Relaxed structures from a DFT study of these cases:
- the reaction O-H* + MoCl5 → O-MoCl4* + HCl at a full inhibitor layer of butanethiol (bound by BuSH + OH* → C4H9S* + H2O; 3.3 per nm²), less one molecule per cell, on amorphous HfO2 with 6.7 OH per nm²
- MoCl5 adsorbed on a full inhibitor layer of butanethiol (bound by BuSH + OH* → C4H9S* + H2O; 3.3 per nm²), less one molecule per cell, on amorphous HfO2 with 6.7 OH per nm²
- the reaction O-H* + MoCl5 → O-MoCl4* + HCl at a full inhibitor layer of butanethiol (bound by BuSH + OH* → C4H9S* + H2O; 3.3 per nm²) on amorphous HfO2 with 6.7 OH per nm²
- the reaction [C4H9S]* + MoCl5 → Cl* + [C4H9S]MoCl4 at a full inhibitor layer of butanethiol (bound by BuSH + OH* → C4H9S* + H2O; 3.3 per nm²), less one molecule per cell, on amorphous HfO2 with 6.7 OH per nm²
- the reaction MoCl5 → MoCl4* + Cl* at a full inhibitor layer of butanethiol (bound by BuSH + OH* → C4H9S* + H2O; 3.3 per nm²), less one molecule per cell, on amorphous HfO2 with 6.7 OH per nm²
- the reaction [C4H9S]* + MoCl5 → Cl* + [C4H9S]MoCl4 at a full inhibitor layer of butanethiol (bound by BuSH + OH* → C4H9S* + H2O; 3.3 per nm²) on amorphous HfO2 with 6.7 OH per nm²
- MoCl5 adsorbed on a full inhibitor layer of butanethiol (bound by BuSH + OH* → C4H9S* + H2O; 3.3 per nm²) on amorphous HfO2 with 6.7 OH per nm²
- the reaction MoCl5 → MoCl4* + Cl* at a full inhibitor layer of butanethiol (bound by BuSH + OH* → C4H9S* + H2O; 3.3 per nm²) on amorphous HfO2 with 6.7 OH per nm²

They can include metastable forms and reference structures, such as a clean host or a free molecule. Learned potentials proposed many of the starting structures, and made any amorphous part.

A slab (C16Cl5H46Hf28MoO59S4, net moment 1 μB), relaxed in r2SCAN+rVV10 with the first 49 atoms held:
159
Lattice="11.0452 0 0 -0.3012 10.8186 0 0 0 32.5" pbc="T T F"
H 3.936 6.808 6
O 4.147 7.473 6.655
H 0.503 1.544 7.021
H 2.618 3.776 7.005
O 1.034 0.885 7.479
O 1.971 3.436 7.627
H 6.892 8.544 7.691
O 1.544 9.102 7.869
O 9.528 8.735 8.066
Hf 3.057 7.979 8.209
H 4.377 10.627 8.22
O 2.018 6.307 8.3
O 4.565 9.685 8.312
O 6.901 8.257 8.61
Hf -0.088 9.996 8.559
O 10.165 4.413 8.75
Hf 2.333 1.742 8.914
O 4.261 1.958 8.916
Hf 1.026 4.792 8.981
H 6.879 6.044 8.958
O 9.872 0.572 9.287
O 6.962 5.309 9.578
O 7.571 2.533 9.751
Hf 8.725 8.243 9.782
O 1.72 0.124 9.932
Hf 5.617 9.168 10.042
O 1.548 3.061 10.13
Hf 8.717 4.309 10.109
O 3.958 7.954 10.117
Hf 5.618 2.347 10.356
O 9.403 6.454 10.389
O 10.53 9.066 10.431
O 5.564 0.263 10.567
Hf 8.797 1.012 10.78
O 7.66 9.826 10.836
O 0.983 5.385 10.872
O 5.046 4.194 10.951
O 6.887 7.56 10.973
O 9.74 2.813 11.216
Hf 6.206 5.764 11.69
O 1.466 8.172 11.661
Hf 0.733 10.249 11.7
Hf -0.152 6.857 11.828
Hf 0.517 3.438 11.92
O 7.726 4.499 11.956
O 4.279 2.079 12.061
O 6.846 1.814 12.203
Hf 3.387 7.977 12.179
O 5.192 9.052 12.168
O 9.982 0.19 12.256
O 1.015 1.5 12.364
O 4.202 6.159 12.385
O 10.273 5.044 12.612
O 2.81 10.187 12.587
Hf 5.138 0.312 12.682
Hf 7.382 8.703 12.74
Hf 4.044 3.962 12.811
O 9.408 8.131 12.806
O 2.048 4.104 13.148
O 6.848 6.853 13.397
O 6.679 10.441 13.518
Hf 7.411 3.166 13.582
O 5.798 4.358 13.61
O 0.446 9.914 13.73
O 0.392 6.849 13.917
Hf 10.785 1.074 13.998
O -0.038 3.157 14.206
O 8.851 1.773 14.289
O 3.004 8.085 14.26
O 4.431 0.146 14.642
O 3.803 2.774 14.557
Hf 10.261 5.134 14.597
H 4.859 6.812 14.794
Hf 10.138 8.604 14.754
Hf 2.241 10.087 14.766
O 8.262 4.726 14.857
O 7.875 8.693 14.929
O 6.472 1.866 14.986
O 1.564 1.228 15.101
Hf 1.91 3.35 15.072
Hf 7.899 0.202 15.153
O 3.272 5.235 15.2
Hf 7.472 6.623 15.295
Hf 1.878 6.837 15.412
O 9.59 10.517 15.35
O 5.366 6.651 15.606
O 9.505 6.83 15.598
O 0.812 5.013 15.833
O 0.925 8.607 15.85
Hf 4.701 1.706 15.966
H 6.501 3.605 16.652
H 9.888 3.186 16.765
O 5.551 3.537 16.807
O 3.084 3.201 16.943
Hf 4.378 5.26 16.851
O 2.981 6.784 17.216
S 3.062 10.584 17.246
S 6.745 0.495 17.369
H 9.479 5.545 17.506
H 0.739 10.377 17.749
H 1.548 1.236 17.81
C 9.804 2.834 17.8
H 2.679 3.016 17.798
S 6.756 6.231 17.79
H 10.49 1.992 17.92
H 8.797 2.426 17.91
H 2.607 7.148 18.042
C 1.821 0.225 18.124
H 5.958 9.073 18.134
H 7.451 4.025 18.427
C 9.274 5.217 18.527
H 8.413 9.255 18.46
C 6.382 9.963 18.601
H 0.106 4.237 18.74
C 7.775 5.024 18.723
C 10.094 3.954 18.792
H 5.551 2.573 19.144
H 9.62 6.029 19.171
C 7.747 9.698 19.213
H 5.672 10.304 19.356
Cl 1.104 7.159 19.476
H 8.202 10.65 19.508
C 1.944 0.125 19.636
S 3.828 4.922 19.551
H 2.985 2.681 19.682
H 9.927 3.598 19.814
H 7.503 5.148 19.772
H 1.683 9.891 19.931
H 10.885 0.377 20.009
H 2.891 0.562 19.966
H 0.748 1.877 20.026
H 7.863 2.269 20.12
C 5.109 2.479 20.14
H 7.275 7.805 20.119
C 3.781 3.215 20.209
C 0.785 0.825 20.339
H 4.898 1.411 20.282
Cl 4.082 8.073 20.318
H 9.774 8.253 20.435
C 7.663 8.78 20.431
C 7.417 2.173 21.114
H 6.271 4.011 21.099
Mo 2.697 6.4 21.137
C 9.01 8.623 21.123
H 6.927 9.184 21.135
C 6.102 2.935 21.201
H 3.447 3.313 21.241
H 7.261 1.107 21.298
H 9.362 9.579 21.518
Cl 1.154 4.724 21.575
H 8.141 2.536 21.846
C 0.896 0.753 21.854
H 8.953 7.924 21.96
H 1.815 1.233 22.2
H 5.657 2.798 22.191
H 0.617 10.535 22.195
H 0.059 1.257 22.341
Cl 4.181 5.718 22.745
Cl 1.685 7.822 22.651

A slab (C16Cl5H46Hf28MoO59S4, net moment 1 μB), relaxed in r2SCAN+rVV10 with the first 49 atoms held:
159
Lattice="11.0452 0 0 -0.3012 10.8186 0 0 0 32.5" pbc="T T F"
H 3.936 6.808 6
O 4.147 7.473 6.655
H 0.503 1.544 7.021
H 2.618 3.776 7.005
O 1.034 0.885 7.479
O 1.971 3.436 7.627
H 6.892 8.544 7.691
O 1.544 9.102 7.869
O 9.528 8.735 8.066
Hf 3.057 7.979 8.209
H 4.377 10.627 8.22
O 2.018 6.307 8.3
O 4.565 9.685 8.312
O 6.901 8.257 8.61
Hf -0.088 9.996 8.559
O 10.165 4.413 8.75
Hf 2.333 1.742 8.914
O 4.261 1.958 8.916
Hf 1.026 4.792 8.981
H 6.879 6.044 8.958
O 9.872 0.572 9.287
O 6.962 5.309 9.578
O 7.571 2.533 9.751
Hf 8.725 8.243 9.782
O 1.72 0.124 9.932
Hf 5.617 9.168 10.042
O 1.548 3.061 10.13
Hf 8.717 4.309 10.109
O 3.958 7.954 10.117
Hf 5.618 2.347 10.356
O 9.403 6.454 10.389
O 10.53 9.066 10.431
O 5.564 0.263 10.567
Hf 8.797 1.012 10.78
O 7.66 9.826 10.836
O 0.983 5.385 10.872
O 5.046 4.194 10.951
O 6.887 7.56 10.973
O 9.74 2.813 11.216
Hf 6.206 5.764 11.69
O 1.466 8.172 11.661
Hf 0.733 10.249 11.7
Hf -0.152 6.857 11.828
Hf 0.517 3.438 11.92
O 7.726 4.499 11.956
O 4.279 2.079 12.061
O 6.846 1.814 12.203
Hf 3.387 7.977 12.179
O 5.192 9.052 12.168
O 9.973 0.184 12.256
O 1.008 1.498 12.357
O 4.184 6.154 12.36
O 10.278 5.041 12.61
O 2.803 10.183 12.595
Hf 5.14 0.317 12.686
Hf 7.377 8.708 12.739
Hf 4.037 3.967 12.803
O 9.401 8.118 12.807
O 2.046 4.118 13.157
O 6.817 6.869 13.4
O 6.671 10.442 13.534
Hf 7.392 3.175 13.595
O 5.788 4.381 13.612
O 0.433 9.899 13.72
O 0.396 6.848 13.918
Hf 10.77 1.066 13.987
O -0.041 3.144 14.218
O 8.84 1.777 14.293
O 3.03 8.067 14.277
O 3.803 2.779 14.538
O 4.426 0.142 14.645
Hf 10.27 5.129 14.594
O 8.272 4.736 14.832
Hf 10.133 8.602 14.751
Hf 2.232 10.084 14.756
O 7.888 8.697 14.925
O 6.458 1.887 14.994
H 4.825 7.257 15.045
O 1.556 1.192 15.063
Hf 1.914 3.317 15.08
Hf 7.888 0.224 15.165
O 3.31 5.239 15.288
Hf 7.489 6.643 15.284
Hf 1.872 6.831 15.427
O 9.583 10.523 15.353
O 9.515 6.825 15.613
O 5.401 6.882 15.736
O 0.828 5.003 15.826
O 0.927 8.603 15.838
Hf 4.669 1.71 15.975
O 2.99 2.948 16.889
O 5.455 3.563 16.862
H 6.418 3.564 16.898
Hf 4.456 5.389 16.857
O 2.987 6.862 17.215
S 3.064 10.58 17.238
S 6.789 0.612 17.407
H 1.215 0.818 17.417
H 8.185 4.027 17.504
H 2.581 2.79 17.746
S 6.971 6.121 17.762
H 2.94 7.445 17.995
C 1.875 0.334 18.142
H 9.195 5.348 18.08
H 0.562 9.266 18.148
C 8.227 4.859 18.219
H 7.067 9.323 18.436
H 5.386 9.788 18.733
C 6.416 10.153 18.718
H 10.284 0.184 18.94
H 2.214 1.078 18.868
C 0.862 10.03 18.868
H 4.73 2.689 19.204
H 9.054 2.471 19.268
S 3.537 4.724 19.326
Cl 0.7 6.517 19.401
C 8.083 4.351 19.64
H 1.554 9.553 19.568
C 10.692 10.537 19.636
H 9.554 8.691 19.733
H 10.141 3.748 19.809
H 7.09 3.909 19.768
H 8.174 0.217 20.027
C 9.149 3.31 19.968
Cl 3.621 7.943 19.999
C 4.341 3.256 20.056
C 6.817 10.753 20.056
H 6.561 0.864 20.21
H 0.261 0.51 20.328
H 4.133 0.484 20.275
H 8.149 5.193 20.337
C 10.021 9.411 20.411
H 2.434 2.319 20.453
H 5.193 3.619 20.638
C 3.418 2.416 20.923
Mo 2.396 6.129 20.968
H 7.075 8.851 21.032
H 10.755 8.867 21.009
H 9.256 9.784 21.088
C 3.997 1.039 21.213
H 5.484 9.544 21.224
C 6.548 9.795 21.212
C 9.03 2.809 21.4
H 4.994 1.159 21.647
H 9.782 2.049 21.622
H 8.047 2.368 21.58
H 2.131 0.065 21.75
Cl 1.051 4.483 21.842
H 3.242 2.936 21.866
H 9.166 3.627 22.111
C 3.124 0.242 22.17
Cl 4.173 5.618 22.361
H 3.258 10.086 22.388
Cl 1.628 7.653 22.526
C 6.951 10.365 22.566
H 8.016 10.603 22.607
H 6.708 0.469 22.785
H 2.995 0.775 23.115
H 6.736 9.658 23.368

A slab (C16Cl5H46Hf28MoO59S4, net moment 1 μB), relaxed in r2SCAN+rVV10 with the first 49 atoms held:
159
Lattice="11.0452 0 0 -0.3012 10.8186 0 0 0 32.5" pbc="T T F"
H 3.936 6.808 6
O 4.147 7.473 6.655
H 0.503 1.544 7.021
H 2.618 3.776 7.005
O 1.034 0.885 7.479
O 1.971 3.436 7.627
H 6.892 8.544 7.691
O 1.544 9.102 7.869
O 9.528 8.735 8.066
Hf 3.057 7.979 8.209
H 4.377 10.627 8.22
O 2.018 6.307 8.3
O 4.565 9.685 8.312
O 6.901 8.257 8.61
Hf -0.088 9.996 8.559
O 10.165 4.413 8.75
Hf 2.333 1.742 8.914
O 4.261 1.958 8.916
Hf 1.026 4.792 8.981
H 6.879 6.044 8.958
O 9.872 0.572 9.287
O 6.962 5.309 9.578
O 7.571 2.533 9.751
Hf 8.725 8.243 9.782
O 1.72 0.124 9.932
Hf 5.617 9.168 10.042
O 1.548 3.061 10.13
Hf 8.717 4.309 10.109
O 3.958 7.954 10.117
Hf 5.618 2.347 10.356
O 9.403 6.454 10.389
O 10.53 9.066 10.431
O 5.564 0.263 10.567
Hf 8.797 1.012 10.78
O 7.66 9.826 10.836
O 0.983 5.385 10.872
O 5.046 4.194 10.951
O 6.887 7.56 10.973
O 9.74 2.813 11.216
Hf 6.206 5.764 11.69
O 1.466 8.172 11.661
Hf 0.733 10.249 11.7
Hf -0.152 6.857 11.828
Hf 0.517 3.438 11.92
O 7.726 4.499 11.956
O 4.279 2.079 12.061
O 6.846 1.814 12.203
Hf 3.387 7.977 12.179
O 5.192 9.052 12.168
O 9.973 0.19 12.26
O 1.009 1.497 12.365
O 4.203 6.159 12.388
O 10.28 5.043 12.61
O 2.811 10.188 12.585
Hf 5.141 0.313 12.682
Hf 7.388 8.706 12.739
Hf 4.04 3.959 12.81
O 9.409 8.128 12.81
O 2.046 4.092 13.15
O 6.856 6.855 13.388
O 6.678 10.44 13.531
Hf 7.406 3.169 13.584
O 5.794 4.358 13.611
O 0.44 9.91 13.728
O 0.395 6.849 13.92
Hf 10.78 1.071 14.001
O -0.044 3.153 14.22
O 8.845 1.774 14.307
O 2.991 8.081 14.256
O 4.433 0.155 14.64
O 3.808 2.78 14.561
Hf 10.27 5.137 14.597
H 4.88 6.812 14.746
O 8.27 4.737 14.821
Hf 10.137 8.604 14.762
Hf 2.244 10.081 14.755
O 7.88 8.689 14.931
O 6.467 1.874 14.991
O 1.559 1.219 15.099
Hf 1.907 3.339 15.081
Hf 7.887 0.211 15.168
O 3.258 5.235 15.201
Hf 7.491 6.625 15.284
Hf 1.872 6.841 15.431
O 9.582 10.519 15.356
O 5.382 6.653 15.562
O 9.518 6.827 15.62
O 0.817 5.012 15.834
O 0.922 8.609 15.853
Hf 4.696 1.709 15.972
O 5.555 3.533 16.841
H 6.515 3.571 16.773
Hf 4.405 5.271 16.809
O 3.073 3.147 16.934
H 8.436 3.838 17.247
O 3.034 6.815 17.201
S 3.102 10.512 17.204
S 6.762 0.547 17.422
H 10.304 2.12 17.486
H 1.151 0.452 17.622
H 9.54 5.121 17.728
H 2.668 2.967 17.791
S 6.739 6.279 17.755
H 0.341 3.454 17.959
H 2.976 7.365 18.005
H 5.871 9.103 18.036
C 8.817 4.393 18.116
H 1.14 9.607 18.112
C 1.542 10.621 18.163
C 10.671 2.712 18.333
H 8.267 9.178 18.605
C 6.263 9.961 18.583
C 7.688 5.128 18.814
H 0.149 2.037 19.009
C 9.528 3.42 19.046
H 5.011 2.785 19.099
H 6.96 4.421 19.217
Cl 0.784 6.124 19.243
C 7.553 9.625 19.31
H 5.487 10.281 19.282
H 8.809 2.681 19.42
S 3.959 4.864 19.448
C 2.02 0.22 19.614
H 8.076 5.718 19.648
H 2.067 1.313 19.697
H 8.02 10.544 19.684
H 9.919 3.961 19.913
C 4.468 3.188 19.958
Cl 3.31 8.017 20.044
H 2.666 10.654 20
H 10.967 0.062 20.108
H 3.555 2.606 20.105
H 6.746 7.799 20.112
H 6.499 1.488 20.443
H 9.268 7.73 20.431
H 0.549 9.416 20.376
C 7.305 8.668 20.474
C 0.582 10.507 20.483
Mo 2.418 5.99 20.944
C 8.6 8.226 21.142
C 5.331 3.122 21.209
H 6.132 3.867 21.16
H 6.651 9.159 21.204
H 5.126 0.988 21.417
C 5.935 1.726 21.354
H 9.147 9.08 21.548
Cl 1.616 3.907 21.558
C 1.055 0.05 21.951
H 8.413 7.533 21.964
H 1.067 1.132 22.096
H 4.732 3.369 22.089
Cl 0.914 7.088 22.325
H 1.694 10.464 22.335
H 7.684 2.305 22.495
C 6.845 1.608 22.568
Cl 4.012 6.101 22.587
H -0.051 10.455 22.561
H 7.254 0.601 22.661
H 6.303 1.835 23.489

A slab (C16H46Hf28O59S4), relaxed in r2SCAN+rVV10 with the first 49 atoms held:
153
Lattice="11.0452 0 0 -0.3012 10.8186 0 0 0 30" pbc="T T F"
H 3.936 6.808 6
O 4.147 7.473 6.655
H 0.503 1.544 7.021
H 2.618 3.776 7.005
O 1.034 0.885 7.479
O 1.971 3.436 7.627
H 6.892 8.544 7.691
O 1.544 9.102 7.87
O 9.528 8.735 8.066
Hf 3.057 7.979 8.209
H 4.377 10.627 8.22
O 2.018 6.307 8.3
O 4.565 9.685 8.312
O 6.901 8.257 8.61
Hf -0.088 9.996 8.559
O 10.165 4.413 8.75
Hf 2.333 1.742 8.914
O 4.261 1.958 8.916
Hf 1.026 4.792 8.981
H 6.879 6.044 8.958
O 9.872 0.572 9.287
O 6.962 5.309 9.578
O 7.571 2.533 9.751
Hf 8.725 8.243 9.782
O 1.72 0.124 9.932
Hf 5.617 9.168 10.042
O 1.548 3.061 10.13
Hf 8.717 4.309 10.109
O 3.958 7.954 10.117
Hf 5.618 2.347 10.356
O 9.403 6.454 10.389
O 10.53 9.066 10.431
O 5.564 0.263 10.567
Hf 8.797 1.012 10.78
O 7.66 9.826 10.836
O 0.983 5.385 10.872
O 5.046 4.194 10.951
O 6.887 7.56 10.973
O 9.74 2.813 11.216
Hf 6.206 5.764 11.69
O 1.466 8.172 11.661
Hf 0.733 10.249 11.7
Hf -0.152 6.857 11.828
Hf 0.517 3.438 11.92
O 7.726 4.499 11.956
O 4.279 2.079 12.061
O 6.846 1.814 12.203
Hf 3.387 7.977 12.179
O 5.192 9.052 12.168
O 9.969 0.19 12.26
O 1.006 1.5 12.361
O 4.18 6.152 12.362
O 10.281 5.03 12.61
O 2.804 10.184 12.591
Hf 5.137 0.318 12.681
Hf 7.379 8.717 12.738
Hf 4.021 3.962 12.8
O 9.395 8.12 12.796
O 2.036 4.13 13.187
O 6.829 6.87 13.395
O 6.663 10.451 13.549
Hf 7.381 3.185 13.595
O 5.775 4.39 13.606
O 0.423 9.895 13.711
O 0.388 6.85 13.907
Hf 10.778 1.07 13.995
O 8.836 1.788 14.287
O -0.03 3.139 14.265
O 3.034 8.06 14.262
O 3.791 2.783 14.536
O 4.422 0.176 14.639
Hf 10.272 5.124 14.593
Hf 10.13 8.609 14.744
Hf 2.231 10.09 14.736
O 8.266 4.743 14.812
O 7.893 8.701 14.918
O 6.462 1.931 15.039
O 1.575 1.159 15.064
Hf 1.929 3.32 15.147
H 4.862 7.441 15.087
Hf 7.88 0.254 15.169
Hf 7.495 6.652 15.269
O 3.279 5.211 15.433
Hf 1.875 6.829 15.413
O 9.571 10.534 15.353
O 9.511 6.828 15.602
O 0.815 5.032 15.842
O 5.445 7.045 15.761
O 0.906 8.598 15.829
Hf 4.638 1.724 15.995
H 6.33 3.643 16.708
O 5.37 3.644 16.815
O 2.891 2.664 16.939
Hf 4.494 5.556 16.935
H 8.9 3.92 17.15
O 3.003 7.089 17.174
S 3.16 10.356 17.186
S 6.772 0.635 17.445
H 10.975 2.426 17.498
H 3.144 7.997 17.501
H 1.348 0.542 17.682
H 2.95 3.265 17.713
S 6.931 6.191 17.786
H 9.752 5.27 17.9
C 9.104 4.412 18.11
H 5.827 9.232 18.12
H 1.085 9.636 18.058
H 0.721 3.858 18.19
C 1.633 10.576 18.162
C 0.101 2.991 18.423
H 8.259 9.179 18.476
C 6.309 10.068 18.63
C 7.803 4.884 18.723
H 7.109 4.05 18.847
C 9.828 3.436 19.031
H 0.671 2.351 19.096
H 9.183 2.571 19.227
H 5.071 3.087 19.165
S 3.485 4.923 19.157
C 7.631 9.644 19.245
H 5.618 10.427 19.395
C 2.196 0.079 19.621
H 8.177 10.522 19.608
H 2.58 1.102 19.704
H 7.985 5.309 19.713
C 4.467 3.581 19.93
H 0.097 0.44 19.964
H 10.012 3.92 19.997
H 6.746 7.858 20.047
H 2.675 10.239 20.018
H 9.252 7.558 20.108
H 3.755 2.844 20.31
C 7.407 8.659 20.391
H 0.35 9.68 20.47
C 0.626 10.739 20.456
H 6.868 2.589 20.738
H 5.935 4.934 20.722
C 8.707 8.063 20.912
C 5.349 4.076 21.066
H 6.879 9.171 21.204
H 9.364 8.837 21.315
C 6.28 2.981 21.577
H 8.525 7.335 21.706
C 1.088 0.439 21.877
H 1.316 1.508 21.878
H 5.683 2.14 21.947
H 4.72 4.449 21.881
H 7.839 4.298 22.306
H 1.603 10.745 22.392
H 0.18 0.293 22.464
C 7.217 3.476 22.671
H 7.882 2.684 23.021
H 6.654 3.846 23.531

A slab (C16H46Hf28O59S4), relaxed in r2SCAN+rVV10 with the first 49 atoms held:
153
Lattice="11.0452 0 0 -0.3012 10.8186 0 0 0 30" pbc="T T F"
H 3.936 6.808 6
O 4.147 7.473 6.655
H 0.503 1.544 7.021
H 2.618 3.776 7.005
O 1.034 0.885 7.479
O 1.971 3.436 7.627
H 6.892 8.544 7.691
O 1.544 9.102 7.87
O 9.528 8.735 8.066
Hf 3.057 7.979 8.209
H 4.377 10.627 8.22
O 2.018 6.307 8.3
O 4.565 9.685 8.312
O 6.901 8.257 8.61
Hf -0.088 9.996 8.559
O 10.165 4.413 8.75
Hf 2.333 1.742 8.914
O 4.261 1.958 8.916
Hf 1.026 4.792 8.981
H 6.879 6.044 8.958
O 9.872 0.572 9.287
O 6.962 5.309 9.578
O 7.571 2.533 9.751
Hf 8.725 8.243 9.782
O 1.72 0.124 9.932
Hf 5.617 9.168 10.042
O 1.548 3.061 10.13
Hf 8.717 4.309 10.109
O 3.958 7.954 10.117
Hf 5.618 2.347 10.356
O 9.403 6.454 10.389
O 10.53 9.066 10.431
O 5.564 0.263 10.567
Hf 8.797 1.012 10.78
O 7.66 9.826 10.836
O 0.983 5.385 10.872
O 5.046 4.194 10.951
O 6.887 7.56 10.973
O 9.74 2.813 11.216
Hf 6.206 5.764 11.69
O 1.466 8.172 11.661
Hf 0.733 10.249 11.7
Hf -0.152 6.857 11.828
Hf 0.517 3.438 11.92
O 7.726 4.499 11.956
O 4.279 2.079 12.061
O 6.846 1.814 12.203
Hf 3.387 7.977 12.179
O 5.192 9.052 12.168
O 9.964 0.186 12.262
O 1.003 1.498 12.353
O 4.176 6.15 12.358
O 10.28 5.033 12.606
O 2.803 10.184 12.592
Hf 5.129 0.315 12.682
Hf 7.376 8.716 12.737
Hf 4.026 3.962 12.8
O 9.396 8.115 12.799
O 2.043 4.134 13.181
O 6.812 6.875 13.396
O 6.657 10.449 13.544
Hf 7.377 3.184 13.601
O 5.775 4.394 13.614
O 0.426 9.894 13.711
O 0.401 6.845 13.907
Hf 10.773 1.07 13.989
O -0.03 3.14 14.247
O 8.835 1.795 14.288
O 3.04 8.063 14.267
O 3.797 2.775 14.537
O 4.42 0.154 14.648
Hf 10.281 5.127 14.587
Hf 10.133 8.608 14.742
Hf 2.228 10.079 14.744
O 8.279 4.743 14.811
O 7.897 8.705 14.913
O 1.575 1.164 15.041
O 6.456 1.931 15.053
Hf 1.926 3.314 15.131
Hf 7.876 0.254 15.158
H 4.88 7.481 15.171
Hf 7.506 6.657 15.265
O 3.304 5.21 15.438
Hf 1.89 6.821 15.419
O 9.575 10.535 15.352
O 9.521 6.829 15.603
O 0.822 5.018 15.842
O 5.473 7.056 15.818
O 0.914 8.592 15.826
Hf 4.621 1.707 15.998
O 2.844 2.692 16.931
O 5.343 3.582 16.883
H 6.307 3.575 16.853
Hf 4.527 5.522 16.935
O 3.035 7.09 17.16
S 3.049 10.447 17.247
H 1.091 0.418 17.292
H 8.25 3.937 17.285
S 6.746 0.46 17.421
H 3.105 7.97 17.567
H 5.596 9.041 17.626
H 2.893 3.332 17.672
S 7.078 6.013 17.737
C 1.771 0.076 18.073
C 8.213 4.628 18.136
H 9.206 5.079 18.218
H 0.855 8.844 18.243
H 7.271 9.156 18.185
C 6.289 9.635 18.224
H 9.888 10.279 18.337
H 1.982 0.93 18.717
C 0.855 9.748 18.856
H 8.946 2.124 18.953
S 3.423 4.988 19.124
H 4.48 2.794 19.191
H 6.847 3.442 19.285
C 10.462 10.079 19.251
C 7.831 3.904 19.413
H 9.75 8.042 19.462
H 4.806 7.848 19.673
C 5.797 9.761 19.652
H 4.878 10.356 19.654
H 10.746 0.194 19.826
C 8.847 2.829 19.786
H 1.454 9.535 19.75
H 9.831 3.288 19.931
C 4.069 3.476 19.941
C 9.796 8.965 20.047
H 2.073 2.693 20.087
H 7.735 4.629 20.228
H 6.532 10.315 20.246
H 6.439 7.806 20.293
C 5.522 8.405 20.289
H 8.775 9.23 20.332
H 3.6 0.777 20.414
H 4.887 3.764 20.604
C 2.956 2.799 20.729
H 7.448 1.612 20.896
C 8.426 2.077 21.041
H 10.353 8.749 20.963
H 9.137 1.29 21.299
C 3.356 1.428 21.262
H 1.33 0.707 21.517
H 2.649 3.45 21.554
C 4.973 8.541 21.701
H 4.043 9.115 21.699
H 4.275 1.511 21.855
H 8.347 2.753 21.896
C 2.253 0.792 22.097
H 4.761 7.567 22.143
H 5.68 9.062 22.351
H 2.225 10.61 22.437
H 2.034 1.396 22.979
